Relaxed structures from a DFT study of HCO adsorbed on Mo(110) precovered with 5.3 Cl per nm²

They can include metastable forms and reference structures, such as a clean host or a free molecule. Learned potentials proposed many of the starting structures, and made any amorphous part.

A slab (CCl6HMo64O), relaxed in rev-vdW-DF2 with the first 32 atoms held:
73
Lattice="10.9074 0 0 -3.6358 10.2836 0 0 0 22.5" pbc="T T F"
Mo 0 0 6
Mo 2.727 0 6
Mo 5.454 0 6
Mo 8.181 0 6
Mo -0.909 2.571 6
Mo 1.818 2.571 6
Mo 4.545 2.571 6
Mo 7.272 2.571 6
Mo -1.818 5.142 6
Mo 0.909 5.142 6
Mo 3.636 5.142 6
Mo 6.363 5.142 6
Mo -2.727 7.713 6
Mo 0 7.713 6
Mo 2.727 7.713 6
Mo 5.454 7.713 6
Mo 0.909 1.285 8.226
Mo 3.636 1.285 8.226
Mo 6.363 1.285 8.226
Mo 9.089 1.285 8.226
Mo 0 3.856 8.226
Mo 2.727 3.856 8.226
Mo 5.454 3.856 8.226
Mo 8.181 3.856 8.226
Mo -0.909 6.427 8.226
Mo 1.818 6.427 8.226
Mo 4.545 6.427 8.226
Mo 7.272 6.427 8.226
Mo -1.818 8.998 8.226
Mo 0.909 8.998 8.226
Mo 3.636 8.998 8.226
Mo 6.363 8.998 8.226
Mo 10.892 0.011 10.409
Mo 1.816 2.557 10.446
Mo -1.802 5.144 10.437
Mo 5.466 7.719 10.446
Mo 1.822 10.268 10.437
Mo 8.171 0.013 10.487
Mo 4.539 2.574 10.486
Mo 7.265 2.576 10.47
Mo 9.983 2.576 10.487
Mo 0.915 5.141 10.479
Mo 6.358 5.146 10.486
Mo 3.622 5.152 10.451
Mo -2.715 7.712 10.483
Mo -0.011 7.721 10.453
Mo 2.73 7.708 10.479
Mo -0.904 10.273 10.483
Mo -1.906 9.06 12.547
Mo 9.174 1.226 12.607
Mo 3.664 1.263 12.584
Mo 5.483 3.836 12.612
Mo 0.06 3.857 12.578
Mo 1.798 6.441 12.555
Mo 7.303 6.408 12.584
Mo 3.655 8.941 12.579
Mo 6.253 1.216 12.717
Mo 0.877 1.335 12.656
Mo 2.737 3.83 12.737
Mo 8.21 3.982 12.718
Mo -0.923 6.408 12.719
Mo 4.573 6.427 12.737
Mo 0.923 9.017 12.719
Mo 6.305 9.011 12.656
O 7.896 2.13 14.021
C 6.746 2.942 14.131
Cl -0.709 8.214 14.534
Cl 2.425 2.01 14.605
Cl -1.062 4.657 14.643
Cl 2.962 5.618 14.585
Cl 6.185 7.327 14.605
Cl 2.528 9.734 14.643
H 6.507 3.11 15.194

A slab (CCl6HMo64O), relaxed in rev-vdW-DF2 with the first 32 atoms held:
73
Lattice="10.9074 0 0 -3.6358 10.2836 0 0 0 22.5" pbc="T T F"
Mo 0 0 6
Mo 2.727 0 6
Mo 5.454 0 6
Mo 8.181 0 6
Mo -0.909 2.571 6
Mo 1.818 2.571 6
Mo 4.545 2.571 6
Mo 7.272 2.571 6
Mo -1.818 5.142 6
Mo 0.909 5.142 6
Mo 3.636 5.142 6
Mo 6.363 5.142 6
Mo -2.727 7.713 6
Mo 0 7.713 6
Mo 2.727 7.713 6
Mo 5.454 7.713 6
Mo 0.909 1.285 8.226
Mo 3.636 1.285 8.226
Mo 6.363 1.285 8.226
Mo 9.089 1.285 8.226
Mo 0 3.856 8.226
Mo 2.727 3.856 8.226
Mo 5.454 3.856 8.226
Mo 8.181 3.856 8.226
Mo -0.909 6.427 8.226
Mo 1.818 6.427 8.226
Mo 4.545 6.427 8.226
Mo 7.272 6.427 8.226
Mo -1.818 8.998 8.226
Mo 0.909 8.998 8.226
Mo 3.636 8.998 8.226
Mo 6.363 8.998 8.226
Mo 4.57 2.547 10.442
Mo 9.97 2.594 10.431
Mo -1.814 5.178 10.418
Mo -2.704 7.71 10.436
Mo 2.708 7.718 10.448
Mo 0.006 0.004 10.485
Mo 2.728 0.01 10.457
Mo 8.186 0.005 10.47
Mo 1.811 2.573 10.482
Mo 7.258 2.572 10.479
Mo 0.907 5.136 10.453
Mo 3.638 5.135 10.483
Mo 6.364 5.135 10.487
Mo 0.005 7.722 10.475
Mo 5.454 7.709 10.483
Mo 1.83 10.261 10.451
Mo 3.604 1.219 12.629
Mo 0.79 1.346 12.565
Mo 6.316 1.277 12.65
Mo 2.848 3.807 12.584
Mo 8.294 3.857 12.614
Mo -0.908 6.418 12.554
Mo 4.509 6.462 12.562
Mo 6.415 8.943 12.565
Mo 0.904 9.014 12.565
Mo 9.018 1.236 12.696
Mo -0.026 3.895 12.661
Mo 1.812 6.417 12.717
Mo 7.271 6.418 12.743
Mo -1.826 8.992 12.735
Mo 3.631 9.026 12.748
Mo 5.411 3.836 12.774
C 7.665 2.566 14.151
O 6.247 2.553 14.277
Cl 2.058 0.553 14.559
Cl 1.538 4.58 14.562
Cl 5.657 5.654 14.597
Cl -2.006 7.234 14.616
Cl 2.029 8.178 14.6
Cl 5.299 9.723 14.61
H 8.125 2.28 15.112

A slab (CCl6HMo64O), relaxed in rev-vdW-DF2 with the first 32 atoms held:
73
Lattice="10.9074 0 0 -3.6358 10.2836 0 0 0 22.5" pbc="T T F"
Mo 0 0 6
Mo 2.727 0 6
Mo 5.454 0 6
Mo 8.181 0 6
Mo -0.909 2.571 6
Mo 1.818 2.571 6
Mo 4.545 2.571 6
Mo 7.272 2.571 6
Mo -1.818 5.142 6
Mo 0.909 5.142 6
Mo 3.636 5.142 6
Mo 6.363 5.142 6
Mo -2.727 7.713 6
Mo 0 7.713 6
Mo 2.727 7.713 6
Mo 5.454 7.713 6
Mo 0.909 1.285 8.226
Mo 3.636 1.285 8.226
Mo 6.363 1.285 8.226
Mo 9.089 1.285 8.226
Mo 0 3.856 8.226
Mo 2.727 3.856 8.226
Mo 5.454 3.856 8.226
Mo 8.181 3.856 8.226
Mo -0.909 6.427 8.226
Mo 1.818 6.427 8.226
Mo 4.545 6.427 8.226
Mo 7.272 6.427 8.226
Mo -1.818 8.998 8.226
Mo 0.909 8.998 8.226
Mo 3.636 8.998 8.226
Mo 6.363 8.998 8.226
Mo 2.73 0.013 10.44
Mo 8.194 0 10.439
Mo 4.543 2.555 10.436
Mo 0.917 5.136 10.429
Mo 1.806 2.575 10.469
Mo 7.277 2.56 10.486
Mo 9.999 2.561 10.479
Mo 6.36 5.133 10.462
Mo 9.088 5.141 10.484
Mo 3.636 5.15 10.461
Mo -2.711 7.712 10.454
Mo 0.017 7.706 10.478
Mo 2.743 7.706 10.463
Mo 5.469 7.7 10.492
Mo 1.838 10.274 10.488
Mo 7.264 10.28 10.458
Mo 0.949 1.3 12.596
Mo 6.27 1.387 12.643
Mo 2.72 3.798 12.589
Mo 5.486 3.843 12.631
Mo 8.175 3.873 12.597
Mo -0.956 6.436 12.62
Mo -1.77 8.938 12.621
Mo 0.839 9.024 12.594
Mo 6.356 9.053 12.609
Mo 3.716 1.216 12.654
Mo 9.142 1.179 12.695
Mo 0.03 3.934 12.651
Mo 1.808 6.27 12.686
Mo 7.335 6.401 12.733
Mo 4.486 6.462 12.665
Mo 3.767 9.061 12.694
O 2.104 8.166 13.998
C 3.232 7.348 14.153
Cl 9.449 2.96 14.514
Cl 7.41 0.461 14.627
Cl 2.434 2.127 14.571
Cl 5.767 5.425 14.58
Cl 7.633 8.278 14.578
Cl 0.27 5.722 14.654
H 3.436 7.195 15.225

A slab (CCl6HMo64O), relaxed in rev-vdW-DF2 with the first 32 atoms held:
73
Lattice="10.9074 0 0 -3.6358 10.2836 0 0 0 22.5" pbc="T T F"
Mo 0 0 6
Mo 2.727 0 6
Mo 5.454 0 6
Mo 8.181 0 6
Mo -0.909 2.571 6
Mo 1.818 2.571 6
Mo 4.545 2.571 6
Mo 7.272 2.571 6
Mo -1.818 5.142 6
Mo 0.909 5.142 6
Mo 3.636 5.142 6
Mo 6.363 5.142 6
Mo -2.727 7.713 6
Mo 0 7.713 6
Mo 2.727 7.713 6
Mo 5.454 7.713 6
Mo 0.909 1.285 8.226
Mo 3.636 1.285 8.226
Mo 6.363 1.285 8.226
Mo 9.089 1.285 8.226
Mo 0 3.856 8.226
Mo 2.727 3.856 8.226
Mo 5.454 3.856 8.226
Mo 8.181 3.856 8.226
Mo -0.909 6.427 8.226
Mo 1.818 6.427 8.226
Mo 4.545 6.427 8.226
Mo 7.272 6.427 8.226
Mo -1.818 8.998 8.226
Mo 0.909 8.998 8.226
Mo 3.636 8.998 8.226
Mo 6.363 8.998 8.226
Mo 1.799 2.543 10.406
Mo 5.471 7.709 10.397
Mo 1.83 10.277 10.433
Mo 8.168 0.011 10.472
Mo 4.534 2.578 10.495
Mo 7.243 2.585 10.458
Mo 9.991 2.572 10.482
Mo -1.803 5.134 10.465
Mo 0.911 5.134 10.495
Mo 6.376 5.135 10.485
Mo 3.634 5.16 10.466
Mo -2.713 7.701 10.475
Mo -0.005 7.72 10.45
Mo 2.721 7.714 10.501
Mo -0.912 10.274 10.48
Mo 7.25 10.275 10.451
Mo 3.721 9.005 12.533
Mo 3.686 1.228 12.559
Mo 9.063 1.335 12.555
Mo 0.026 3.835 12.604
Mo 5.393 3.948 12.646
Mo 1.804 6.434 12.629
Mo 7.212 6.498 12.568
Mo -1.84 8.998 12.566
Mo 0.89 1.299 12.735
Mo 6.334 1.313 12.724
Mo 2.645 3.732 12.717
Mo 8.152 3.852 12.727
Mo -0.848 6.412 12.726
Mo 4.617 6.447 12.68
Mo 0.925 9.004 12.732
Mo 6.392 8.997 12.656
C 3.737 4.894 14.13
O 3.243 6.226 14.21
Cl 10.199 0.377 14.563
Cl 2.501 1.974 14.604
Cl 6.594 3.024 14.627
Cl -1.161 4.668 14.603
Cl -0.692 8.227 14.609
Cl 2.565 9.752 14.581
H 4.087 4.566 15.123

A slab (CCl6HMo64O), relaxed in rev-vdW-DF2 with the first 32 atoms held:
73
Lattice="10.9074 0 0 -3.6358 10.2836 0 0 0 22.5" pbc="T T F"
Mo 0 0 6
Mo 2.727 0 6
Mo 5.454 0 6
Mo 8.181 0 6
Mo -0.909 2.571 6
Mo 1.818 2.571 6
Mo 4.545 2.571 6
Mo 7.272 2.571 6
Mo -1.818 5.142 6
Mo 0.909 5.142 6
Mo 3.636 5.142 6
Mo 6.363 5.142 6
Mo -2.727 7.713 6
Mo 0 7.713 6
Mo 2.727 7.713 6
Mo 5.454 7.713 6
Mo 0.909 1.285 8.226
Mo 3.636 1.285 8.226
Mo 6.363 1.285 8.226
Mo 9.089 1.285 8.226
Mo 0 3.856 8.226
Mo 2.727 3.856 8.226
Mo 5.454 3.856 8.226
Mo 8.181 3.856 8.226
Mo -0.909 6.427 8.226
Mo 1.818 6.427 8.226
Mo 4.545 6.427 8.226
Mo 7.272 6.427 8.226
Mo -1.818 8.998 8.226
Mo 0.909 8.998 8.226
Mo 3.636 8.998 8.226
Mo 6.363 8.998 8.226
Mo 5.468 0.009 10.439
Mo 1.798 2.543 10.408
Mo 7.246 2.588 10.424
Mo 9.091 5.126 10.447
Mo 5.476 7.718 10.424
Mo 8.187 0.002 10.478
Mo 10.892 0.003 10.453
Mo 4.526 2.584 10.481
Mo 9.996 2.559 10.48
Mo 0.916 5.134 10.494
Mo 6.345 5.145 10.48
Mo 3.621 5.156 10.467
Mo -2.717 7.713 10.48
Mo -0.001 7.714 10.455
Mo 2.736 7.701 10.511
Mo -0.907 10.275 10.478
Mo 9.01 1.353 12.547
Mo 3.687 1.234 12.579
Mo 6.296 1.307 12.649
Mo 0.024 3.843 12.597
Mo 5.452 3.888 12.609
Mo 8.153 3.912 12.649
Mo 1.847 6.402 12.642
Mo 7.337 6.419 12.578
Mo -1.83 9.013 12.55
Mo 3.68 9.018 12.564
Mo 0.888 1.304 12.718
Mo 2.637 3.701 12.7
Mo -0.876 6.396 12.725
Mo 4.653 6.528 12.744
Mo 0.941 9.012 12.718
Mo 6.332 8.975 12.729
C 3.862 4.816 14.066
O 3.237 6.09 14.199
Cl 10.198 0.488 14.536
Cl 2.499 1.962 14.626
Cl -1.237 4.588 14.61
Cl -0.645 8.178 14.573
Cl 2.561 9.895 14.602
Cl 6.283 7.244 14.658
H 4.252 4.489 15.05

A slab (Cl6Mo64), relaxed in rev-vdW-DF2 with the first 32 atoms held:
70
Lattice="10.9074 0 0 -3.6358 10.2836 0 0 0 22.5" pbc="T T F"
Mo 0 0 6
Mo 2.727 0 6
Mo 5.454 0 6
Mo 8.181 0 6
Mo -0.909 2.571 6
Mo 1.818 2.571 6
Mo 4.545 2.571 6
Mo 7.272 2.571 6
Mo -1.818 5.142 6
Mo 0.909 5.142 6
Mo 3.636 5.142 6
Mo 6.363 5.142 6
Mo -2.727 7.713 6
Mo 0 7.713 6
Mo 2.727 7.713 6
Mo 5.454 7.713 6
Mo 0.909 1.285 8.226
Mo 3.636 1.285 8.226
Mo 6.363 1.285 8.226
Mo 9.089 1.285 8.226
Mo 0 3.856 8.226
Mo 2.727 3.856 8.226
Mo 5.454 3.856 8.226
Mo 8.181 3.856 8.226
Mo -0.909 6.427 8.226
Mo 1.818 6.427 8.226
Mo 4.545 6.427 8.226
Mo 7.272 6.427 8.226
Mo -1.818 8.998 8.226
Mo 0.909 8.998 8.226
Mo 3.636 8.998 8.226
Mo 6.363 8.998 8.226
Mo 2.736 0.011 10.445
Mo 4.541 2.563 10.449
Mo 0.926 5.151 10.446
Mo 2.748 7.705 10.426
Mo -0.904 2.557 10.477
Mo 1.811 2.576 10.47
Mo 7.28 2.551 10.486
Mo -1.812 5.139 10.484
Mo 6.364 5.131 10.47
Mo 3.645 5.154 10.458
Mo -2.717 7.709 10.471
Mo 0.011 7.717 10.467
Mo 5.469 7.69 10.49
Mo 1.822 10.278 10.475
Mo 4.548 10.269 10.461
Mo 7.262 10.275 10.457
Mo 0.931 1.297 12.591
Mo 6.256 1.361 12.639
Mo 2.707 3.807 12.58
Mo 5.52 3.833 12.633
Mo 8.167 3.879 12.611
Mo -0.916 6.447 12.62
Mo 1.866 6.359 12.632
Mo 4.427 6.501 12.647
Mo -1.777 8.953 12.621
Mo 0.866 9.002 12.564
Mo 3.708 8.966 12.636
Mo 6.345 9.043 12.614
Mo 3.713 1.226 12.661
Mo 9.177 1.19 12.708
Mo 0.007 3.899 12.664
Mo 7.351 6.36 12.729
Cl 7.401 0.323 14.573
Cl 2.409 2.142 14.562
Cl 9.406 2.99 14.559
Cl 5.644 5.495 14.557
Cl 0.414 5.789 14.617
Cl 7.652 8.247 14.564
